Relaxed crystal structures

CsNi4Ge3 (P4/mmm), relaxed in r2SCAN+rVV10:
{"group": "P4/mmm", "cell": {"a": 3.62, "c": 11.192}, "sites": [["Cs", "1a", 0, 0, 0], ["Ge", "1b", 0, 0, 0.5], ["Ge", "2h", 0.5, 0.5, 0.2324], ["Ni", "4i", 0, 0.5, 0.3651]]}

CsPt4Ge3 (P4/mmm), relaxed in r2SCAN+rVV10:
{"group": "P4/mmm", "cell": {"a": 3.95, "c": 10.987}, "sites": [["Cs", "1a", 0, 0, 0], ["Ge", "1b", 0, 0, 0.5], ["Ge", "2h", 0.5, 0.5, 0.2138], ["Pt", "4i", 0, 0.5, 0.3533]]}

CsRh4Ge3 (P4/mmm), relaxed in r2SCAN+rVV10:
{"group": "P4/mmm", "cell": {"a": 4.097, "c": 9.975}, "sites": [["Cs", "1a", 0, 0, 0], ["Ge", "1b", 0, 0, 0.5], ["Ge", "2h", 0.5, 0.5, 0.2373], ["Rh", "4i", 0, 0.5, 0.359]]}

CsRh4Ge3 (P4/mmm), relaxed in PBEsol:
{"group": "P4/mmm", "cell": {"a": 4.09, "c": 9.897}, "sites": [["Cs", "1a", 0, 0, 0], ["Ge", "1b", 0, 0, 0.5], ["Ge", "2h", 0.5, 0.5, 0.2348], ["Rh", "4i", 0, 0.5, 0.358]]}

CsIr4Ge3 (P4/mmm), relaxed in r2SCAN+rVV10:
{"group": "P4/mmm", "cell": {"a": 4.089, "c": 10.042}, "sites": [["Cs", "1a", 0, 0, 0], ["Ge", "1b", 0, 0, 0.5], ["Ge", "2h", 0.5, 0.5, 0.2305], ["Ir", "4i", 0, 0.5, 0.3571]]}

CsRu4Ge3 (P4/mmm), relaxed in r2SCAN+rVV10:
{"group": "P4/mmm", "cell": {"a": 4.212, "c": 9.782}, "sites": [["Cs", "1a", 0, 0, 0], ["Ge", "1b", 0, 0, 0.5], ["Ge", "2h", 0.5, 0.5, 0.2449], ["Ru", "4i", 0, 0.5, 0.3681]]}

RbRh4Ge3 (P4/mmm), relaxed in r2SCAN+rVV10:
{"group": "P4/mmm", "cell": {"a": 4.108, "c": 9.34}, "sites": [["Rb", "1a", 0, 0, 0], ["Ge", "1b", 0, 0, 0.5], ["Ge", "2h", 0.5, 0.5, 0.2208], ["Rh", "4i", 0, 0.5, 0.3494]]}

CsCo4Ge3 (P4/mmm), relaxed in r2SCAN+rVV10:
{"group": "P4/mmm", "cell": {"a": 3.857, "c": 10.094}, "sites": [["Cs", "1a", 0, 0, 0], ["Ge", "1b", 0, 0, 0.5], ["Ge", "2h", 0.5, 0.5, 0.247], ["Co", "4i", 0, 0.5, 0.3698]]}

CsBa4Ge3 (I4/mcm), relaxed in r2SCAN+rVV10:
{"group": "I4/mcm", "cell": {"a": 8.541, "c": 16.875}, "sites": [["Cs", "4c", 0, 0, 0], ["Ba", "16l", 0.1842, 0.6842, 0.1416], ["Ge", "4a", 0, 0, 0.25], ["Ge", "8h", 0.3995, 0.8995, 0]]}

CsRh4Ge3 (R-3m), relaxed in r2SCAN+rVV10:
{"group": "R-3m", "cell": {"a": 3.992, "c": 36.244}, "sites": [["Cs", "3b", 0, 0, 0.5], ["Ge", "3a", 0, 0, 0], ["Ge", "6c", 0, 0, 0.2448], ["Rh", "6c", 0, 0, 0.0698], ["Rh", "6c", 0, 0, 0.3109]]}

CsRh4Ge3 (P4/nmm), relaxed in r2SCAN+rVV10:
{"group": "P4/nmm", "origin": 1, "cell": {"a": 4.083, "c": 20.1}, "sites": [["Rh", "2a", 0, 0, 0], ["Rh", "2b", 0, 0, 0.5], ["Rh", "4f", 0, 0, 0.3606], ["Ge", "2c", 0, 0.5, 0.0632], ["Ge", "2c", 0, 0.5, 0.2993], ["Ge", "2c", 0, 0.5, 0.5696], ["Cs", "2c", 0, 0.5, 0.8203]]}
